Relaxed surfaces of CaZnBi2 (P4/nmm)

Miller indices refer to the conventional cell with roughly a = 4.5 Å, c = 10.6 Å. A slab's termination, or an adsorbate's site, needn't be the most stable one. Unless it was free, the lattice is the bulk crystal's, which may come from another functional.

A (102) slab (12 Bi, 6 Ca and 6 Zn atoms), relaxed in RPBE:
24
Lattice="4.6116 0 0 0 14.3342 0 0 0 23.8454" pbc="T T F"
Bi 3.459 7.344 7.293
Zn 3.459 0.154 7.757
Ca 3.459 3.996 7.935
Bi 3.459 11.718 7.913
Bi 1.153 1.618 8.357
Bi 1.153 6.293 9.104
Zn 1.153 12.991 9.178
Ca 1.153 9.585 9.301
Zn 3.459 11.832 10.884
Ca 3.459 1.185 11.076
Bi 3.459 4.641 11.156
Bi 3.459 9 11.718
Bi 1.153 13.231 12.127
Bi 1.153 3.256 12.69
Ca 1.153 6.712 12.77
Zn 1.153 10.399 12.961
Ca 3.459 12.646 14.544
Bi 3.459 1.604 14.741
Zn 3.459 9.24 14.667
Bi 3.459 6.279 15.489
Ca 1.153 3.902 15.91
Bi 1.153 10.513 15.933
Zn 1.153 7.743 16.088
Bi 1.153 0.553 16.552

A (102) slab with H added as an adsorbate (24 Bi, 12 Ca, 1 H and 12 Zn atoms), relaxed in RPBE with the first 32 atoms held:
49
Lattice="9.2232 0 0 0 14.3342 0 0 0 23.8454" pbc="T T F"
Bi 3.459 7.344 6.043
Bi 8.07 7.344 6.043
Zn 3.459 0.154 6.507
Zn 8.07 0.154 6.507
Ca 3.459 3.996 6.685
Ca 8.07 3.996 6.685
Bi 3.459 11.718 6.663
Bi 8.07 11.718 6.663
Bi 1.153 1.618 7.107
Bi 5.765 1.618 7.107
Bi 1.153 6.293 7.854
Bi 5.765 6.293 7.854
Zn 1.153 12.991 7.928
Zn 5.765 12.991 7.928
Ca 1.153 9.585 8.051
Ca 5.765 9.585 8.051
Zn 3.459 11.832 9.634
Zn 8.07 11.832 9.634
Ca 3.459 1.185 9.826
Ca 8.07 1.185 9.826
Bi 3.459 4.641 9.906
Bi 8.07 4.641 9.906
Bi 3.459 9 10.468
Bi 8.07 9 10.468
Bi 1.153 13.231 10.877
Bi 5.765 13.231 10.877
Bi 1.153 3.256 11.44
Bi 5.765 3.256 11.44
Ca 1.153 6.712 11.52
Ca 5.765 6.712 11.52
Zn 1.153 10.399 11.711
Zn 5.765 10.399 11.711
Ca 3.567 12.578 13.197
Ca 7.962 12.578 13.197
Zn 3.481 9.273 13.413
Zn 8.048 9.273 13.413
Bi 3.383 1.55 13.653
Bi 8.146 1.55 13.653
Bi 3.481 6.349 14.233
Bi 8.048 6.349 14.233
Ca 1.153 4.117 14.609
Ca 5.765 3.844 14.661
Bi 5.765 10.549 14.72
Bi 1.153 10.577 14.656
Zn 5.765 7.797 14.847
Zn 1.153 7.787 14.864
Bi 5.765 0.51 15.376
Bi 1.153 0.89 15.729
H 1.153 2.666 16.447

A (102) slab with H added as an adsorbate (24 Bi, 12 Ca, 1 H and 12 Zn atoms), relaxed in RPBE with the first 32 atoms held:
49
Lattice="9.2232 0 0 0 14.3342 0 0 0 23.8454" pbc="T T F"
Bi 3.459 7.344 6.043
Bi 8.07 7.344 6.043
Zn 3.459 0.154 6.507
Zn 8.07 0.154 6.507
Ca 3.459 3.996 6.685
Ca 8.07 3.996 6.685
Bi 3.459 11.718 6.663
Bi 8.07 11.718 6.663
Bi 1.153 1.618 7.107
Bi 5.765 1.618 7.107
Bi 1.153 6.293 7.854
Bi 5.765 6.293 7.854
Zn 1.153 12.991 7.928
Zn 5.765 12.991 7.928
Ca 1.153 9.585 8.051
Ca 5.765 9.585 8.051
Zn 3.459 11.832 9.634
Zn 8.07 11.832 9.634
Ca 3.459 1.185 9.826
Ca 8.07 1.185 9.826
Bi 3.459 4.641 9.906
Bi 8.07 4.641 9.906
Bi 3.459 9 10.468
Bi 8.07 9 10.468
Bi 1.153 13.231 10.877
Bi 5.765 13.231 10.877
Bi 1.153 3.256 11.44
Bi 5.765 3.256 11.44
Ca 1.153 6.712 11.52
Ca 5.765 6.712 11.52
Zn 1.153 10.399 11.711
Zn 5.765 10.399 11.711
Ca 3.459 12.443 13.142
Ca 8.07 12.576 13.254
Bi 3.459 1.381 13.352
Zn 8.07 9.138 13.431
Zn 3.459 9.24 13.427
Bi 8.07 1.658 13.571
Bi 3.459 6.463 14.087
Bi 8.07 6.084 14.204
Bi 1.116 10.494 14.689
Bi 5.801 10.494 14.689
Zn 1.04 7.697 14.807
Zn 5.877 7.697 14.807
Ca 1.588 3.848 14.888
Ca 5.329 3.848 14.888
Bi 1.152 0.404 15.18
Bi 5.765 0.404 15.18
H 3.459 3.771 15.97

A (102) slab with H added as an adsorbate (24 Bi, 12 Ca, 1 H and 12 Zn atoms), relaxed in RPBE with the first 32 atoms held:
49
Lattice="9.2232 0 0 0 14.3342 0 0 0 23.8454" pbc="T T F"
Bi 3.459 7.344 6.043
Bi 8.07 7.344 6.043
Zn 3.459 0.154 6.507
Zn 8.07 0.154 6.507
Ca 3.459 3.996 6.685
Ca 8.07 3.996 6.685
Bi 3.459 11.718 6.663
Bi 8.07 11.718 6.663
Bi 1.153 1.618 7.107
Bi 5.765 1.618 7.107
Bi 1.153 6.293 7.854
Bi 5.765 6.293 7.854
Zn 1.153 12.991 7.928
Zn 5.765 12.991 7.928
Ca 1.153 9.585 8.051
Ca 5.765 9.585 8.051
Zn 3.459 11.832 9.634
Zn 8.07 11.832 9.634
Ca 3.459 1.185 9.826
Ca 8.07 1.185 9.826
Bi 3.459 4.641 9.906
Bi 8.07 4.641 9.906
Bi 3.459 9 10.468
Bi 8.07 9 10.468
Bi 1.153 13.231 10.877
Bi 5.765 13.231 10.877
Bi 1.153 3.256 11.44
Bi 5.765 3.256 11.44
Ca 1.153 6.712 11.52
Ca 5.765 6.712 11.52
Zn 1.153 10.399 11.711
Zn 5.765 10.399 11.711
Ca 3.437 12.544 13.265
Ca 8.092 12.544 13.265
Bi 3.458 1.589 13.521
Bi 8.071 1.589 13.521
Zn 3.414 9.132 13.465
Zn 8.115 9.132 13.465
Bi 3.436 6.279 14.118
Bi 8.093 6.279 14.118
Ca 5.765 4.02 14.631
Bi 1.153 10.447 14.642
Ca 1.153 3.967 14.686
Bi 5.765 10.452 14.663
Zn 5.765 7.651 14.827
Bi 1.153 0.554 15.3
Bi 5.765 0.55 15.293
Zn 1.153 7.632 15.494
H 1.153 7.483 17.06

A (102) slab (24 Bi, 12 Ca and 12 Zn atoms), relaxed in RPBE with the first 32 atoms held:
48
Lattice="9.2232 0 0 0 14.3342 0 0 0 23.8454" pbc="T T F"
Bi 3.459 7.344 6.043
Bi 8.07 7.344 6.043
Zn 3.459 0.154 6.507
Zn 8.07 0.154 6.507
Ca 3.459 3.996 6.685
Ca 8.07 3.996 6.685
Bi 3.459 11.718 6.663
Bi 8.07 11.718 6.663
Bi 1.153 1.618 7.107
Bi 5.765 1.618 7.107
Bi 1.153 6.293 7.854
Bi 5.765 6.293 7.854
Zn 1.153 12.991 7.928
Zn 5.765 12.991 7.928
Ca 1.153 9.585 8.051
Ca 5.765 9.585 8.051
Zn 3.459 11.832 9.634
Zn 8.07 11.832 9.634
Ca 3.459 1.185 9.826
Ca 8.07 1.185 9.826
Bi 3.459 4.641 9.906
Bi 8.07 4.641 9.906
Bi 3.459 9 10.468
Bi 8.07 9 10.468
Bi 1.153 13.231 10.877
Bi 5.765 13.231 10.877
Bi 1.153 3.256 11.44
Bi 5.765 3.256 11.44
Ca 1.153 6.712 11.52
Ca 5.765 6.712 11.52
Zn 1.153 10.399 11.711
Zn 5.765 10.399 11.711
Ca 3.459 12.626 13.271
Ca 8.07 12.631 13.282
Zn 3.459 9.237 13.418
Zn 8.07 9.243 13.414
Bi 3.459 1.594 13.503
Bi 8.07 1.595 13.499
Bi 3.459 6.267 14.249
Bi 8.07 6.27 14.233
Ca 1.152 3.904 14.661
Ca 5.766 3.904 14.661
Bi 1.152 10.505 14.688
Bi 5.766 10.505 14.688
Zn 1.156 7.733 14.831
Zn 5.762 7.733 14.831
Bi 1.147 0.54 15.299
Bi 5.771 0.54 15.299
